Relaxed structures from a DFT study of F on O's site in a stack of amorphous SiO2 between TaN(001) electrodes with 4.0 more O per nm²

They can include metastable forms and reference structures, such as a clean host or a free molecule. Learned potentials proposed many of the starting structures, and made any amorphous part.

A periodic cell (FN65O103Si47Ta65), relaxed in r2SCAN:
281
Lattice="11.2093 0 0 0 11.2093 0 0.1542 0.5646 28.8184" pbc="T T T"
N 8.599 2.358 0.047
Ta 10.747 2.911 0.021
N 1.697 3.246 0.047
Ta 9.89 7.3 0.033
N 0.876 7.597 0.025
N 11.205 0.732 0.059
N 6 4.188 0.06
N 10.262 5.064 0.136
N 3.352 5.954 0.086
N 7.69 6.821 0.095
Ta 7.188 8.946 0.099
Ta 9.087 0.211 0.224
Ta 2.221 1.051 0.19
N 8.152 4.707 1.617
Ta 5.181 8.594 2.027
Ta 4.154 1.694 2.133
N 6.408 2.01 2.097
N 4.016 3.908 2.083
N 1.105 5.291 2.076
N 5.499 6.369 2.117
Ta 9.541 9.489 2.13
Ta 2.593 10.258 2.058
N 10.81 2.861 2.182
Ta 1.878 3.257 2.222
Ta 3.224 5.947 2.226
N 9.897 7.263 2.2
Ta 0.946 7.493 2.249
N 3.03 8.106 2.185
Ta 6.767 10.921 2.178
N 8.821 0.447 2.279
Ta 11.037 0.61 2.26
N 1.971 1.115 2.34
Ta 8.553 2.646 2.277
Ta 6.17 4.233 2.284
Ta 10.156 5.014 2.298
Ta 7.733 6.665 2.317
N 7.424 8.829 2.259
N 0.524 9.713 2.276
N 4.659 10.762 2.287
Ta 1.306 5.587 4.244
N 4.426 1.531 4.313
Ta 6.477 2.21 4.27
Ta 10.602 2.936 4.284
Ta 3.782 3.665 4.261
Ta 5.703 6.344 4.276
Ta 9.828 7.034 4.32
N 5.027 8.412 4.251
N 2.558 10.242 4.323
N 6.913 11.199 4.335
Ta 9.139 0.224 4.433
N 0.076 0.895 4.396
N 1.573 3.399 4.433
Ta 8.151 4.63 4.393
N 3.531 5.858 4.426
N 0.685 7.735 4.418
N 9.392 9.232 4.36
N 8.571 2.4 4.521
Ta 2.894 7.992 4.541
Ta 7.179 8.966 4.482
Ta 0.314 9.9 4.515
Ta 4.768 10.559 4.507
Ta 2.242 1.282 4.563
N 5.933 4.249 4.574
N 10.368 5.005 4.641
N 7.747 6.812 4.618
N 8.885 0.437 6.548
Ta 4.119 1.676 6.517
N 6.336 1.956 6.493
Ta 5.295 8.633 6.5
Ta 2.45 10.156 6.544
Ta 6.797 10.959 6.529
Ta 11.087 0.584 6.559
Ta 1.82 3.205 6.613
N 3.859 3.866 6.568
N 8.188 4.595 6.571
N 1.258 5.366 6.565
Ta 3.291 6.033 6.606
N 9.99 7.215 6.603
Ta 1.007 7.564 6.584
Ta 9.447 9.485 6.585
N 1.991 1.04 6.72
N 10.761 2.813 6.712
N 5.577 6.387 6.687
N 3.173 8.161 6.695
N 7.447 8.771 6.661
N 0.364 9.632 6.734
N 4.587 10.741 6.667
Ta 8.493 2.541 6.772
Ta 5.974 4.191 6.815
Ta 10.387 4.992 6.878
Ta 7.849 6.652 6.861
Ta 6.494 2.209 8.647
N 4.268 1.649 8.656
N 3.373 5.898 8.722
N 5.133 8.514 8.681
N 2.537 10.248 8.729
N 6.815 11.18 8.7
Ta 8.98 11.373 8.744
N 11.158 0.681 8.751
N 1.768 3.298 8.838
Ta 8.194 4.626 8.791
Ta 1.115 5.346 8.757
Ta 9.803 7.141 8.769
N 0.825 7.541 8.792
Ta 2.877 8.112 8.824
N 9.448 9.26 8.764
Ta 4.792 10.613 8.792
Ta 2.102 1.227 8.883
N 8.665 2.434 8.933
Ta 4.066 3.824 8.909
Ta 7.247 8.99 8.859
Ta 0.43 9.751 8.906
Ta 10.751 2.932 9.025
Ta 5.6 6.345 8.957
N 6.151 4.293 9.107
N 7.671 6.815 9.063
N 10.239 5.048 9.206
O 8.764 11.308 10.628
O 3.117 8.278 10.709
O 4.607 10.837 10.703
O 2.418 1.092 10.767
O 5.173 6.658 10.847
O 7.062 9.025 10.751
O 0.202 9.515 10.807
O 4.163 3.712 10.858
O 11.015 2.472 10.975
F 1.485 5.496 11.334
O 9.514 7.661 11.415
Si 3.629 0.495 11.662
O 6.726 3.148 11.715
O 9.137 3.868 11.741
Si 4.201 7.629 11.715
Si 5.109 3.125 12.02
Si 10.493 8.93 11.982
O 7.547 5.721 12.185
Si 8.577 11.197 12.202
Si 10.065 2.63 12.261
Si 6.624 9.192 12.293
O 4.54 1.649 12.361
O 5.083 8.741 12.521
Si 7.766 4.143 12.552
Si 8.485 6.979 12.581
O 9.038 1.431 12.717
O 9.61 10.057 12.705
O 7.088 10.712 12.694
Si 2.087 5.732 12.822
O 3.247 6.835 12.769
O 2.929 10.775 12.795
O 7.531 8.141 13.143
O 0.145 8.307 13.195
O 5.243 4.076 13.325
O 2.746 4.406 13.408
O 9.505 6.491 13.731
O 10.56 3.018 13.787
O 0.881 5.974 13.832
O 8.12 3.892 14.136
Si 10.961 7.058 14.151
Si 4.059 4.426 14.35
Si 2.507 10.796 14.324
O 1.05 11.496 14.763
Si 9.394 3.178 14.936
O 2.06 9.407 15.142
O 4.575 5.721 15.175
O 3.693 11.474 15.215
O 3.784 3.236 15.386
O 8.761 1.837 15.637
O 10.902 7.358 15.716
O 6.185 2.236 15.864
Si 1.01 10.388 16.003
O 10.068 3.967 16.209
Si 4.849 2.844 16.53
O 10.803 9.798 16.502
Si 7.477 1.575 16.579
Si 4.883 5.735 16.784
O 8.582 8.078 16.817
Si 10.202 8.29 16.832
O 7.137 11.207 16.794
Si 3.548 11.479 16.845
O 6.1 6.779 17.079
O 1.987 11.054 17.17
O 5.293 4.225 17.271
O 4.074 1.719 17.395
O 3.417 6.002 17.43
O 4.591 10.418 17.468
Si 10.815 3.662 17.631
O 1.036 4.486 17.675
O 10.974 2.022 17.804
Si 7.275 7.706 17.755
Si 6.137 10.57 17.927
O 7.617 2.251 18.072
O 6.626 9.085 18.246
O 10.77 7.867 18.257
Si 2.29 5.308 18.373
O 9.914 4.149 18.905
O 1.971 1.881 19.025
Si 0.488 1.286 19.076
O 7.826 6.966 19.071
O 1.709 6.577 19.18
O 6.221 11.568 19.203
O 3.098 4.25 19.308
O 0.511 10.896 19.373
Si 7.198 1.629 19.518
Si 0.33 7.318 19.558
Si 2.764 2.842 20.028
O 8.551 1.082 20.219
O 10.626 6.23 20.271
O 11.021 1.841 20.432
O 4.027 1.924 20.406
Si 9.816 4.859 20.366
O 6.417 2.65 20.542
O 0.595 8.549 20.54
Si 7.898 6.792 20.675
O 8.298 5.233 20.834
Si 0.481 10.122 20.823
O 7.73 10.053 21.13
O 1.833 3.217 21.312
O 6.622 7.55 21.442
Si 8.818 11.228 21.409
Si 5.197 2.063 21.497
O 8.95 7.778 21.502
O 10.285 10.561 21.509
Si 0.292 2.811 21.607
O 10.473 4.038 21.583
O 1.739 10.408 21.829
Si 7.685 8.702 22.007
O 5.979 0.858 22.263
O 8.52 0.733 22.845
O 4.303 2.649 22.758
O 0.188 2.02 22.989
Si 2.282 10.273 23.365
Si 7.069 1.061 23.465
O 7.643 9.251 23.518
O 3.52 11.344 23.531
O 2.816 8.822 23.892
Si 3.718 1.704 23.983
O 7.07 2.562 24.091
O 0.976 10.538 24.273
Si 0.719 2.269 24.483
O 2.282 1.959 24.634
O 0.776 3.859 24.737
O 6.604 11.32 24.667
O 8.574 7.556 24.923
O 5.738 4.619 25.022
O 3.951 6.659 24.967
O 5.119 9.083 25.006
Si 8.381 9.151 24.965
Si 3.72 8.27 25.132
O 9.673 10.117 25.055
O 4.732 2.084 25.181
O 10.463 5.776 25.164
Si 6.048 3.039 25.273
O 11.015 1.292 25.421
Si 11.092 10.855 25.403
Si 5.949 10.274 25.696
Si 0.274 4.794 25.927
Si 4.819 5.638 25.896
Si 9.352 6.618 25.942
O 7.363 9.544 26.248
O 3.117 8.545 26.636
O 8.399 5.55 26.696
O 6.662 2.779 26.759
O 1.264 5.717 26.83
O 0.376 10.38 26.849
O 5.094 11.038 26.796
O 3.98 4.625 26.862
O 5.683 6.632 26.86
O 10.806 3.716 26.951
O 10.042 7.661 26.962
Ta 8.253 4.921 28.485
Ta 3.181 8.713 28.553
N 5.296 8.966 28.58
N 2.665 10.74 28.631
N 4.459 2.112 28.709
Ta 6.526 2.587 28.674
Ta 1.387 6.014 28.743
Ta 5.802 6.939 28.748
N 9.48 9.919 28.717
Ta 4.882 11.091 28.749
Ta 3.948 4.284 28.767
Ta 0.454 10.281 28.776
N 7.034 11.708 28.79
